Relaxed point defects in TaTi4O12Cu3 (P63/mcm)

Each is one defect in a periodic cell, named by the atoms that it adds and removes. Nearby atoms may have rearranged, and its site needn't be the most stable one. Unless it was free, the lattice is the bulk crystal's, which may come from another functional.

Ti in place of one O atom (Cu18O71Ta6Ti25, charge +2), loosely relaxed in r2SCAN:
120
Lattice="7.6275 4.4037 0 0 8.8074 0 0 0 20.2438" pbc="T T T"
O 1.721 2.95 1.132
O 1.725 5.855 1.129
O 6.785 5.852 1.139
O 6.78 11.763 1.133
O 4.206 4.406 1.165
O 1.629 8.806 1.206
O 6.641 8.811 1.244
O 4.301 7.49 1.273
O 4.301 10.127 1.275
Ti 0.094 5.896 2.146
Ti 0.098 2.909 2.169
Ti 5.091 2.999 2.188
Ti 5.089 5.813 2.183
Ti 2.508 1.463 2.295
Ti 2.499 7.347 2.296
Ti 5.012 8.805 2.747
O 0.606 4.404 3.238
O 0.896 1.647 3.293
O 3.507 2.709 3.274
O 5.729 4.407 3.264
O 3.51 6.103 3.271
O 0.884 7.156 3.288
O 5.987 7.213 3.28
O 5.985 10.409 3.278
Cu 3.433 8.814 4.9
Cu 0.893 1.362 5.098
Cu 3.434 2.714 5.096
Cu 0.715 4.411 5.062
Cu 5.974 4.39 5.09
Cu 3.432 6.104 5.094
Cu 0.865 7.398 5.095
Cu 5.762 7.502 5.141
Cu 5.803 10.151 5.131
O 3.095 8.808 6.825
O 0.95 1.662 6.888
O 3.502 2.737 6.899
O 0.589 4.404 6.869
O 5.696 4.403 6.886
O 3.504 6.076 6.897
O 0.947 7.144 6.89
O 6.046 7.13 6.903
O 6.044 10.484 6.904
Ti 0.005 2.932 7.944
Ti 0.005 5.872 7.949
Ti 2.546 7.356 7.924
Ti 2.547 10.259 7.924
Ti 5.088 2.938 7.956
Ti 5.089 5.867 7.953
O 1.711 2.972 8.994
O 4.201 4.405 9.008
O 1.712 5.835 8.991
O 6.797 5.837 9.005
O 4.248 7.383 8.995
O 1.659 8.808 9.011
O 6.745 8.807 9.008
O 4.249 10.231 8.994
O 6.795 11.776 9.008
Ta 2.534 4.402 10.117
Ta 0.009 8.807 10.125
Ta 5.086 8.806 10.12
O 3.374 2.967 11.25
O 0.884 4.402 11.245
O 3.375 5.839 11.248
O 0.833 1.435 11.253
O 5.971 4.402 11.251
O 0.832 7.37 11.255
O 5.914 7.37 11.253
O 3.431 8.806 11.252
O 5.915 10.243 11.251
Ti 5.084 2.936 12.3
Ti 5.084 5.87 12.3
Ti 2.547 7.337 12.305
Ti 7.626 7.337 12.305
Ti 2.548 10.276 12.306
Ti 7.627 10.276 12.304
O 1.586 2.741 13.357
O 4.47 4.402 13.36
O 1.586 6.063 13.358
O 6.669 6.068 13.361
O 4.124 7.134 13.37
O 1.93 8.806 13.358
O 7.016 8.806 13.364
O 4.125 10.476 13.372
O 6.668 11.543 13.36
Cu 1.714 2.971 15.152
Cu 4.223 4.405 15.157
Cu 1.717 5.835 15.154
Cu 6.773 5.878 15.162
Cu 4.238 7.327 15.175
Cu 1.729 8.809 15.157
Cu 6.801 8.808 15.167
Cu 4.243 10.281 15.177
Cu 6.766 11.731 15.16
O 1.603 2.773 16.98
O 4.44 4.403 16.984
O 1.605 6.035 16.982
O 6.68 6.048 16.989
O 4.14 7.155 17.005
O 1.916 8.807 16.982
O 6.997 8.807 16.995
O 4.142 10.457 17.007
O 6.678 11.565 16.986
Ti 2.536 1.481 17.986
Ti 0.01 2.92 17.983
Ti 5.09 2.962 18.013
Ti 5.089 5.846 18.01
Ti 0.011 5.889 17.981
Ti 2.534 7.33 17.988
O 0.835 1.426 19.11
O 3.382 2.969 19.132
O 0.883 4.402 19.136
O 5.976 4.403 19.118
O 3.384 5.836 19.135
O 0.832 7.383 19.108
O 5.923 7.369 19.116
O 3.415 8.806 19.132
O 5.926 10.247 19.119
Ta 5.084 8.809 20.07
Ta 2.523 4.405 20.17
Ta 0.03 8.812 20.235

Ti in place of one O atom (Cu18O71Ta6Ti25, charge +4), loosely relaxed in r2SCAN:
120
Lattice="7.6275 4.4037 0 0 8.8074 0 0 0 20.2438" pbc="T T T"
O 1.711 5.868 1.149
O 1.713 2.941 1.152
O 4.21 4.405 1.176
O 6.773 5.863 1.18
O 1.679 8.807 1.226
O 6.773 11.757 1.178
O 6.616 8.811 1.264
O 4.3 10.083 1.347
O 4.306 7.539 1.35
Ti 2.458 1.523 2.242
Ti 0.072 2.929 2.166
Ti 5.072 3.011 2.193
Ti 5.077 5.796 2.195
Ti 0.072 5.891 2.157
Ti 2.462 7.285 2.233
Ti 5.054 8.806 2.796
O 0.607 4.407 3.238
O 0.921 1.663 3.289
O 3.515 2.706 3.276
O 5.706 4.403 3.286
O 3.515 6.099 3.271
O 0.928 7.148 3.288
O 6.001 7.249 3.327
O 6.005 10.371 3.315
Cu 3.322 8.804 4.818
Cu 0.883 1.437 5.101
Cu 3.426 2.791 5.099
Cu 0.753 4.406 5.072
Cu 5.879 4.393 5.111
Cu 3.424 6.011 5.095
Cu 0.882 7.367 5.1
Cu 5.82 7.431 5.165
Cu 5.866 10.212 5.152
O 3.093 8.807 6.737
O 0.949 1.673 6.884
O 3.52 2.738 6.891
O 0.593 4.403 6.873
O 5.702 4.402 6.903
O 3.522 6.07 6.887
O 0.949 7.134 6.884
O 6.045 7.136 6.917
O 6.047 10.477 6.914
Ti 2.557 7.352 7.9
Ti 2.557 10.259 7.899
Ti 0.017 2.937 7.973
Ti 0.017 5.865 7.973
Ti 5.095 5.863 7.987
Ti 5.094 11.745 7.988
O 1.727 2.962 8.983
O 4.213 4.402 9.015
O 1.729 5.841 8.98
O 6.806 5.84 9.004
O 4.247 7.384 8.983
O 1.676 8.806 8.978
O 6.758 8.807 9.011
O 4.249 10.225 8.981
O 6.805 11.771 9.007
Ta 2.533 4.401 10.127
Ta 0.033 8.805 10.126
Ta 5.083 8.805 10.128
O 0.842 1.434 11.247
O 3.381 2.966 11.247
O 0.891 4.401 11.242
O 5.987 4.401 11.246
O 3.381 5.836 11.246
O 0.842 7.368 11.249
O 5.919 7.37 11.249
O 5.919 10.24 11.247
O 3.437 8.804 11.25
Ti 0.001 2.931 12.305
Ti 0.002 5.873 12.305
Ti 5.09 5.866 12.29
Ti 2.553 7.335 12.305
Ti 2.553 10.276 12.304
Ti 5.09 11.745 12.289
O 1.59 2.739 13.358
O 4.479 4.401 13.356
O 1.59 6.062 13.36
O 6.675 6.067 13.359
O 4.131 7.131 13.367
O 1.934 8.805 13.358
O 7.025 8.805 13.37
O 4.132 10.477 13.368
O 6.674 11.542 13.358
Cu 1.716 2.979 15.148
Cu 4.197 4.405 15.142
Cu 1.68 8.808 15.146
Cu 1.718 5.826 15.151
Cu 6.781 5.873 15.156
Cu 4.246 7.334 15.165
Cu 6.78 8.807 15.168
Cu 4.249 10.276 15.167
Cu 6.78 11.741 15.152
O 1.598 2.786 16.983
O 4.418 4.406 16.978
O 1.6 6.023 16.987
O 6.682 6.042 16.988
O 4.136 7.169 17.001
O 1.882 8.808 16.975
O 6.973 8.809 17.005
O 4.138 10.445 17.002
O 6.684 11.576 16.983
Ti 2.523 1.472 17.955
Ti 0.007 2.925 17.969
Ti 5.091 2.958 17.964
Ti 0.008 5.886 17.969
Ti 5.089 5.855 17.969
Ti 2.523 7.337 17.959
O 0.826 1.424 19.128
O 3.376 2.971 19.141
O 5.985 4.403 19.128
O 3.378 5.838 19.145
O 0.822 7.388 19.127
O 5.904 7.367 19.133
O 3.401 8.807 19.131
O 5.908 10.254 19.135
O 0.879 4.402 19.152
Ta 5.068 8.814 20.03
Ta 2.539 4.403 20.107
Ta 0.006 0.005 20.197

Ti in place of one O atom (Cu18O71Ta6Ti25, charge +6), loosely relaxed in r2SCAN:
120
Lattice="7.6275 4.4037 0 0 8.8074 0 0 0 20.2438" pbc="T T T"
Ta 2.552 4.68 0.017
Ta 5.207 8.673 0.028
O 4.193 4.377 1.107
O 6.862 5.791 1.09
O 6.743 8.786 1.143
O 6.8 11.782 1.115
O 1.813 2.756 1.21
O 1.751 5.917 1.188
O 4.217 7.358 1.177
O 4.029 10.163 1.196
Ti 5.209 5.86 2.184
Ti 0.037 2.925 2.298
Ti 5.153 3.019 2.268
Ti 0.003 5.901 2.341
Ti 2.71 7.17 2.507
Ti 2.665 1.622 2.827
O 5.845 4.413 3.243
O 0.9 1.574 3.34
O 0.702 4.394 3.251
O 3.605 5.894 3.339
O 6.067 7.135 3.253
O 0.969 7.231 3.252
O 3.264 8.764 3.342
O 6.013 10.451 3.253
O 3.609 3.008 3.434
Cu 0.875 4.432 5.101
Cu 6.019 4.403 5.101
Cu 5.97 7.311 5.094
Cu 0.873 7.381 5.104
Cu 5.981 10.275 5.098
Cu 0.808 1.389 5.168
Cu 3.418 3.082 5.231
Cu 3.423 5.812 5.155
Cu 3.365 8.774 5.179
O 0.976 1.646 6.934
O 0.617 4.395 6.881
O 5.673 4.39 6.871
O 3.498 6.069 6.92
O 0.975 7.139 6.889
O 6.056 7.121 6.88
O 6.045 10.478 6.885
O 3.48 2.738 6.974
O 3.168 8.811 6.953
Ti 0.007 5.869 7.946
Ti 0.005 2.927 7.964
Ti 5.095 5.865 7.98
Ti 2.548 7.335 7.998
Ti 2.547 10.268 8.036
Ti 5.096 11.736 7.986
O 1.695 2.967 9.028
O 4.209 4.406 9.014
O 1.702 5.835 9.006
O 6.796 5.826 8.998
O 4.27 7.355 9.01
O 1.663 8.79 9.039
O 6.753 8.802 8.998
O 4.273 10.238 9.026
O 6.801 11.765 9.003
Ta 2.539 4.411 10.132
Ta 5.117 8.794 10.134
Ta 7.62 13.196 10.138
O 0.818 1.438 11.241
O 3.384 2.964 11.228
O 3.432 8.783 11.228
O 0.889 4.403 11.277
O 5.968 4.399 11.252
O 3.376 5.835 11.257
O 0.823 7.349 11.265
O 5.93 7.36 11.266
O 5.944 10.227 11.259
Ti 2.548 10.268 12.217
Ti 0.005 2.929 12.315
Ti 0.008 5.861 12.311
Ti 5.087 5.868 12.294
Ti 2.545 7.333 12.286
Ti 5.088 11.735 12.279
O 1.609 2.717 13.337
O 1.924 8.817 13.304
O 4.13 10.439 13.291
O 4.468 4.389 13.351
O 1.584 6.09 13.413
O 6.666 6.058 13.383
O 4.127 7.138 13.358
O 7.04 8.793 13.418
O 6.656 11.531 13.375
Cu 1.5 8.747 15.04
Cu 4.279 10.135 15.041
Cu 1.652 2.963 15.111
Cu 4.159 4.402 15.12
Cu 4.206 7.372 15.136
Cu 1.661 5.818 15.201
Cu 6.751 5.839 15.169
Cu 6.755 8.783 15.204
Cu 6.774 11.699 15.158
O 1.512 2.829 16.93
O 4.32 4.351 16.945
O 1.654 8.669 16.86
O 4.16 10.313 16.852
O 1.522 5.984 17.045
O 6.695 6.019 17.012
O 4.036 7.246 16.968
O 6.659 11.515 16.994
O 6.936 8.776 17.055
Ti 2.441 10.171 17.475
Ti 5.005 5.889 17.77
Ti 5.038 11.644 17.841
Ti 2.41 7.297 17.968
Ti 7.597 7.361 18.034
Ti 7.555 10.23 18.096
O 5.779 4.373 19.026
O 3.273 2.923 19.074
O 3.354 5.886 19.087
O 5.857 7.318 19.115
O 5.806 10.214 19.139
O 0.932 1.326 19.21
O 0.887 4.366 19.206
O 0.78 7.389 19.17
O 3.269 8.923 19.161
Ta 7.274 4.325 20.062
Ti 2.648 1.64 20.155

Ti in place of one O atom (Cu18O71Ta6Ti25, charge +3, atomic moments summing to 0.9 μB), loosely relaxed in r2SCAN:
120
Lattice="7.6275 4.4037 0 0 8.8074 0 0 0 20.2438" pbc="T T T"
O 1.715 2.945 1.142
O 1.719 5.863 1.14
O 4.2 4.404 1.171
O 6.778 5.855 1.158
O 1.655 8.807 1.221
O 6.627 8.811 1.249
O 6.776 11.762 1.153
O 4.299 7.508 1.3
O 4.294 10.108 1.302
Ti 0.079 5.892 2.145
Ti 0.078 2.924 2.162
Ti 5.082 3.003 2.186
Ti 5.082 5.804 2.182
Ti 2.47 1.5 2.267
Ti 2.473 7.314 2.273
Ti 5.028 8.805 2.77
O 0.602 4.406 3.234
O 0.902 1.662 3.289
O 3.513 2.697 3.273
O 5.71 4.405 3.272
O 3.516 6.109 3.272
O 0.896 7.146 3.289
O 5.99 7.222 3.296
O 5.991 10.398 3.29
Cu 3.352 8.803 4.87
Cu 0.883 1.406 5.098
Cu 3.443 2.747 5.096
Cu 0.741 4.407 5.063
Cu 5.893 4.385 5.1
Cu 3.439 6.057 5.095
Cu 0.868 7.384 5.098
Cu 5.813 7.452 5.144
Cu 5.866 10.194 5.135
O 3.1 8.806 6.792
O 0.952 1.665 6.886
O 3.513 2.735 6.895
O 0.595 4.404 6.869
O 5.698 4.401 6.896
O 3.513 6.072 6.894
O 0.951 7.142 6.889
O 6.046 7.135 6.908
O 6.046 10.477 6.91
Ti 2.554 7.353 7.916
Ti 2.554 10.259 7.914
Ti 0.012 2.935 7.955
Ti 0.013 5.868 7.96
Ti 5.093 5.865 7.971
Ti 5.092 11.744 7.974
O 1.72 2.967 8.99
O 4.208 4.402 9.013
O 1.722 5.837 8.988
O 6.803 5.838 9.003
O 4.251 7.383 8.993
O 1.669 8.808 8.999
O 6.754 8.806 9.01
O 4.252 10.227 8.991
O 6.801 11.773 9.007
Ta 2.534 4.401 10.123
Ta 0.024 8.806 10.127
Ta 5.088 8.805 10.127
O 0.89 4.401 11.247
O 5.979 4.401 11.25
O 3.38 5.838 11.249
O 0.839 1.434 11.252
O 3.379 2.965 11.25
O 0.839 7.369 11.254
O 5.92 7.369 11.253
O 3.436 8.805 11.254
O 5.92 10.241 11.251
Ti 0.002 2.932 12.308
Ti 5.089 2.937 12.295
Ti 0.002 5.873 12.307
Ti 5.089 5.867 12.295
Ti 2.553 7.336 12.307
Ti 2.553 10.275 12.308
O 1.59 2.74 13.36
O 4.474 4.401 13.358
O 1.59 6.062 13.361
O 6.675 6.065 13.362
O 4.131 7.133 13.37
O 1.934 8.805 13.362
O 7.022 8.805 13.369
O 4.132 10.475 13.371
O 6.674 11.543 13.361
Cu 4.202 4.406 15.149
Cu 1.716 2.978 15.151
Cu 1.718 5.828 15.154
Cu 6.783 5.866 15.159
Cu 4.247 7.334 15.17
Cu 1.697 8.81 15.155
Cu 6.79 8.808 15.168
Cu 4.251 10.276 15.172
Cu 6.779 11.748 15.157
O 1.6 2.78 16.982
O 4.428 4.405 16.979
O 1.6 6.03 16.985
O 6.681 6.045 16.987
O 4.137 7.163 17.001
O 1.897 8.809 16.981
O 6.985 8.81 17
O 4.14 10.452 17.004
O 6.68 11.573 16.985
Ti 2.529 1.478 17.971
Ti 0.008 2.924 17.976
Ti 5.089 2.961 17.987
Ti 0.008 5.889 17.976
Ti 5.089 5.852 17.986
Ti 2.528 7.334 17.972
O 0.831 1.427 19.12
O 3.377 2.974 19.135
O 0.877 4.403 19.146
O 5.983 4.404 19.124
O 3.379 5.836 19.138
O 0.828 7.386 19.118
O 5.912 7.369 19.121
O 3.406 8.807 19.128
O 5.915 10.25 19.125
Ta 5.071 8.811 20.047
Ta 2.53 4.407 20.134
Ta 0.017 8.813 20.214

Ti in place of one O atom (Cu18O71Ta6Ti25, charge +1, atomic moments summing to 0.9 μB), loosely relaxed in r2SCAN:
120
Lattice="7.6275 4.4037 0 0 8.8074 0 0 0 20.2438" pbc="T T T"
Ta 0.019 8.811 0.006
O 1.737 2.962 1.123
O 4.214 4.406 1.148
O 6.79 5.842 1.127
O 1.733 5.851 1.118
O 1.631 8.804 1.129
O 6.786 11.771 1.122
O 6.651 8.809 1.235
O 4.308 7.503 1.279
O 4.311 10.117 1.276
Ti 0.105 5.911 2.141
Ti 0.114 2.888 2.162
Ti 5.066 2.993 2.204
Ti 5.07 5.821 2.208
Ti 2.501 7.397 2.297
Ti 2.507 10.223 2.288
Ti 5.054 8.808 2.754
O 0.608 4.406 3.224
O 0.9 1.622 3.305
O 3.505 2.732 3.265
O 5.73 4.406 3.265
O 3.501 6.075 3.254
O 0.89 7.179 3.293
O 6.004 7.199 3.276
O 6.005 10.426 3.273
Cu 3.491 8.811 4.92
Cu 0.682 4.416 5.045
Cu 0.884 1.35 5.104
Cu 3.437 2.704 5.088
Cu 5.983 4.389 5.088
Cu 3.429 6.114 5.077
Cu 0.848 7.398 5.098
Cu 5.717 7.558 5.144
Cu 5.763 10.126 5.136
O 3.089 8.807 6.844
O 0.947 1.655 6.895
O 3.501 2.732 6.899
O 0.583 4.405 6.861
O 5.698 4.402 6.887
O 3.503 6.08 6.889
O 0.944 7.148 6.896
O 6.051 7.123 6.9
O 6.049 10.493 6.909
Ti 0.002 2.929 7.934
Ti 5.089 2.938 7.95
Ti 0.002 5.872 7.944
Ti 5.089 5.868 7.94
Ti 2.544 7.355 7.923
Ti 2.545 10.258 7.926
O 1.71 2.975 8.997
O 4.198 4.406 9.009
O 1.712 5.831 8.993
O 6.797 5.835 9.01
O 4.249 7.383 8.997
O 1.657 8.807 9.023
O 6.742 8.806 9.009
O 4.251 10.23 8.998
O 6.795 11.777 9.016
Ta 2.535 4.401 10.114
Ta 0.007 8.808 10.123
Ta 5.087 8.804 10.118
O 0.882 4.402 11.248
O 0.832 1.436 11.258
O 3.374 2.964 11.252
O 5.968 4.402 11.255
O 3.375 5.84 11.251
O 0.831 7.369 11.259
O 5.914 7.369 11.256
O 3.43 8.805 11.255
O 5.914 10.241 11.254
Ti 0 2.933 12.31
Ti 5.084 2.935 12.303
Ti 0 5.871 12.307
Ti 5.084 5.87 12.304
Ti 2.547 7.338 12.308
Ti 2.548 10.274 12.309
O 1.587 2.742 13.358
O 4.465 4.401 13.359
O 1.586 6.061 13.359
O 6.668 6.066 13.363
O 4.124 7.136 13.371
O 1.929 8.806 13.363
O 7.015 8.806 13.368
O 4.126 10.473 13.372
O 6.668 11.543 13.361
Cu 1.71 2.97 15.154
Cu 4.219 4.406 15.156
Cu 1.716 5.833 15.155
Cu 6.767 5.885 15.165
Cu 4.234 7.327 15.177
Cu 1.731 8.81 15.164
Cu 6.805 8.808 15.173
Cu 4.24 10.28 15.179
Cu 6.76 11.722 15.162
O 1.604 2.77 16.978
O 4.44 4.403 16.977
O 1.606 6.037 16.979
O 6.675 6.057 16.987
O 4.136 7.154 17.001
O 1.923 8.808 16.986
O 7.003 8.807 16.996
O 4.138 10.458 17.004
O 6.673 11.555 16.984
Ti 2.536 1.484 18.001
Ti 0.017 2.918 17.995
Ti 5.085 2.965 18.02
Ti 5.085 5.844 18.018
Ti 0.017 5.89 17.992
Ti 2.534 7.327 18
O 0.831 1.434 19.098
O 3.386 2.965 19.127
O 0.885 4.402 19.13
O 5.96 4.402 19.1
O 3.388 5.843 19.13
O 0.829 7.375 19.093
O 5.925 7.367 19.115
O 3.424 8.806 19.13
O 5.927 10.249 19.118
Ta 5.093 8.809 20.083
Ta 2.524 4.407 20.199

Ti in place of one O atom (Cu18O71Ta6Ti25, charge +5, atomic moments summing to 0.7 μB), loosely relaxed in r2SCAN:
120
Lattice="7.6275 4.4037 0 0 8.8074 0 0 0 20.2438" pbc="T T T"
Ta 2.539 4.609 0.03
Ta 5.226 8.686 0.042
O 4.211 4.393 1.107
O 6.853 5.815 1.088
O 6.761 8.8 1.144
O 6.818 11.789 1.134
O 1.823 2.878 1.179
O 1.746 5.896 1.176
O 4.235 7.374 1.159
O 4.124 10.208 1.164
Ti 5.2 5.845 2.198
Ti 0.036 2.938 2.288
Ti 5.106 2.988 2.26
Ti 0.008 5.914 2.346
Ti 2.695 7.194 2.441
Ti 2.62 1.548 2.75
O 5.821 4.408 3.238
O 6.065 7.152 3.242
O 0.874 1.572 3.315
O 0.696 4.401 3.26
O 3.588 5.926 3.313
O 0.98 7.234 3.254
O 3.281 8.743 3.337
O 6.022 10.453 3.258
O 3.59 2.954 3.392
Cu 0.806 1.394 5.143
Cu 0.882 4.429 5.103
Cu 5.993 4.403 5.091
Cu 3.426 5.807 5.13
Cu 5.968 7.322 5.082
Cu 0.867 7.386 5.103
Cu 5.978 10.272 5.1
Cu 3.432 3.06 5.202
Cu 3.381 8.786 5.167
O 0.975 1.649 6.918
O 0.621 4.397 6.886
O 5.683 4.391 6.874
O 3.499 6.07 6.905
O 0.971 7.139 6.89
O 6.056 7.124 6.874
O 3.167 8.81 6.944
O 6.046 10.475 6.89
O 3.486 2.738 6.957
Ti 0.007 5.869 7.946
Ti 0.005 2.925 7.955
Ti 5.092 5.866 7.964
Ti 2.549 7.333 7.984
Ti 2.546 10.27 8.017
Ti 5.093 11.738 7.976
O 1.698 2.966 9.023
O 4.206 4.407 9.011
O 1.706 5.835 9.006
O 6.796 5.826 8.995
O 4.269 7.357 9.006
O 1.66 8.792 9.032
O 6.752 8.799 8.999
O 4.27 10.237 9.022
O 6.799 11.766 9.004
Ta 2.541 4.409 10.133
Ta 5.113 8.795 10.133
Ta 7.62 13.197 10.135
O 0.817 1.439 11.241
O 3.385 2.963 11.231
O 3.429 8.784 11.228
O 0.887 4.403 11.276
O 5.97 4.399 11.255
O 3.377 5.834 11.257
O 0.821 7.35 11.264
O 5.927 7.36 11.266
O 5.941 10.228 11.261
Ti 2.546 10.269 12.224
Ti 0.004 2.929 12.318
Ti 0.007 5.863 12.318
Ti 5.089 5.867 12.3
Ti 2.542 7.332 12.29
Ti 5.09 11.736 12.29
O 1.606 2.72 13.338
O 1.922 8.816 13.306
O 4.128 10.44 13.296
O 4.467 4.389 13.355
O 1.585 6.086 13.411
O 6.665 6.06 13.39
O 4.124 7.136 13.36
O 7.035 8.793 13.413
O 6.655 11.529 13.389
Cu 1.648 2.956 15.117
Cu 4.167 4.4 15.129
Cu 4.198 7.357 15.143
Cu 1.536 8.753 15.053
Cu 4.277 10.138 15.052
Cu 1.658 5.83 15.205
Cu 6.751 5.837 15.182
Cu 6.755 8.792 15.203
Cu 6.765 11.708 15.181
O 1.512 2.822 16.936
O 1.691 8.673 16.876
O 4.155 10.33 16.867
O 4.328 4.348 16.957
O 1.523 5.999 17.046
O 6.688 6.016 17.022
O 4.041 7.228 16.976
O 6.935 8.783 17.048
O 6.639 11.526 17.014
Ti 2.446 10.18 17.516
Ti 5.004 5.88 17.805
Ti 5.02 11.649 17.895
Ti 2.429 7.281 18.004
Ti 7.587 7.374 18.034
Ti 7.555 10.246 18.094
O 3.268 2.899 19.111
O 5.797 4.374 19.052
O 3.348 5.861 19.094
O 5.865 7.327 19.112
O 5.821 10.221 19.135
O 0.928 1.323 19.204
O 0.868 4.371 19.186
O 0.782 7.384 19.168
O 3.282 8.901 19.167
Ta 7.293 4.331 20.094
Ti 2.61 1.548 20.218

Ti in place of one Cu atom (Cu17O72Ta6Ti25, charge +3), loosely relaxed in r2SCAN:
120
Lattice="7.6275 4.4037 0 0 8.8074 0 0 0 20.2438" pbc="T T T"
O 4.191 4.4 1.147
O 6.748 8.805 1.134
O 1.723 2.941 1.152
O 6.785 5.843 1.155
O 1.724 5.86 1.155
O 4.233 7.393 1.179
O 1.672 8.805 1.199
O 4.233 10.218 1.182
O 6.784 11.766 1.152
Ti 2.489 1.528 2.167
Ti 5.081 2.95 2.159
Ti 5.072 5.861 2.164
Ti 2.491 7.278 2.184
Ti 7.599 7.349 2.191
Ti 7.603 10.258 2.184
O 0.599 4.402 3.25
O 0.955 1.672 3.258
O 3.507 2.716 3.272
O 5.677 4.402 3.251
O 3.504 6.078 3.265
O 0.951 7.133 3.258
O 6.018 7.166 3.263
O 6.02 10.449 3.263
O 3.139 8.796 3.559
Cu 0.817 1.543 5.06
Cu 3.49 2.825 5.06
Cu 0.76 4.404 5.06
Cu 5.888 4.411 5.06
Cu 3.471 5.97 5.06
Cu 6.071 7.184 5.06
Cu 0.838 7.283 5.06
Ti 4.06 8.942 5.061
Cu 6.148 10.495 5.06
O 3.138 8.795 6.562
O 3.507 2.715 6.849
O 0.956 1.671 6.862
O 0.599 4.402 6.871
O 5.677 4.402 6.87
O 3.504 6.077 6.856
O 0.951 7.133 6.863
O 6.019 7.165 6.857
O 6.02 10.449 6.857
Ti 2.492 7.278 7.938
Ti 7.599 7.348 7.93
Ti 7.603 10.258 7.936
Ti 2.488 1.527 7.954
Ti 5.081 2.949 7.962
Ti 5.071 5.861 7.957
O 4.233 7.392 8.943
O 1.672 8.804 8.922
O 4.233 10.218 8.939
O 1.723 2.94 8.969
O 4.191 4.399 8.974
O 6.785 5.843 8.966
O 1.723 5.859 8.966
O 6.748 8.805 8.986
O 6.784 11.765 8.969
Ta 0.001 0.001 10.147
Ta 5.057 8.805 10.147
Ta 2.545 4.406 10.193
O 0.83 1.426 11.226
O 3.365 2.975 11.239
O 0.884 4.399 11.219
O 5.98 4.4 11.227
O 3.368 5.828 11.235
O 0.828 7.376 11.23
O 5.899 7.374 11.238
O 3.419 8.803 11.237
O 5.901 10.236 11.233
Ti 2.535 1.465 12.34
Ti 5.088 5.873 12.333
Ti 2.532 7.342 12.341
Ti 7.617 7.337 12.326
Ti 7.617 10.278 12.324
Ti 5.086 11.741 12.329
O 1.576 2.744 13.361
O 4.464 4.401 13.362
O 1.577 6.057 13.36
O 6.671 6.058 13.361
O 4.121 7.143 13.364
O 1.904 8.806 13.367
O 7.004 8.805 13.359
O 4.122 10.466 13.362
O 6.669 11.549 13.362
Cu 1.675 2.928 15.183
Cu 4.257 4.403 15.183
Cu 1.678 5.872 15.183
Cu 6.779 5.87 15.183
Cu 4.216 7.315 15.183
Cu 1.679 8.809 15.183
Cu 6.811 8.808 15.183
Cu 4.221 10.295 15.183
Cu 6.772 11.736 15.183
O 1.576 2.745 17.005
O 4.464 4.401 17.004
O 1.577 6.057 17.006
O 6.672 6.059 17.004
O 4.122 7.144 17.002
O 1.904 8.806 16.999
O 7.004 8.806 17.006
O 4.123 10.466 17.003
O 6.669 11.549 17.004
Ti 2.535 1.466 18.026
Ti 5.088 5.873 18.032
Ti 2.533 7.342 18.024
Ti 7.617 7.338 18.04
Ti 7.617 10.278 18.041
Ti 5.086 11.741 18.036
O 0.83 1.427 19.14
O 3.366 2.975 19.127
O 0.884 4.4 19.147
O 5.981 4.401 19.138
O 3.369 5.829 19.13
O 0.828 7.377 19.135
O 5.9 7.374 19.127
O 3.419 8.804 19.129
O 5.901 10.236 19.132
Ta 0.001 0.002 20.219
Ta 2.545 4.407 20.172
Ta 5.057 8.805 20.218
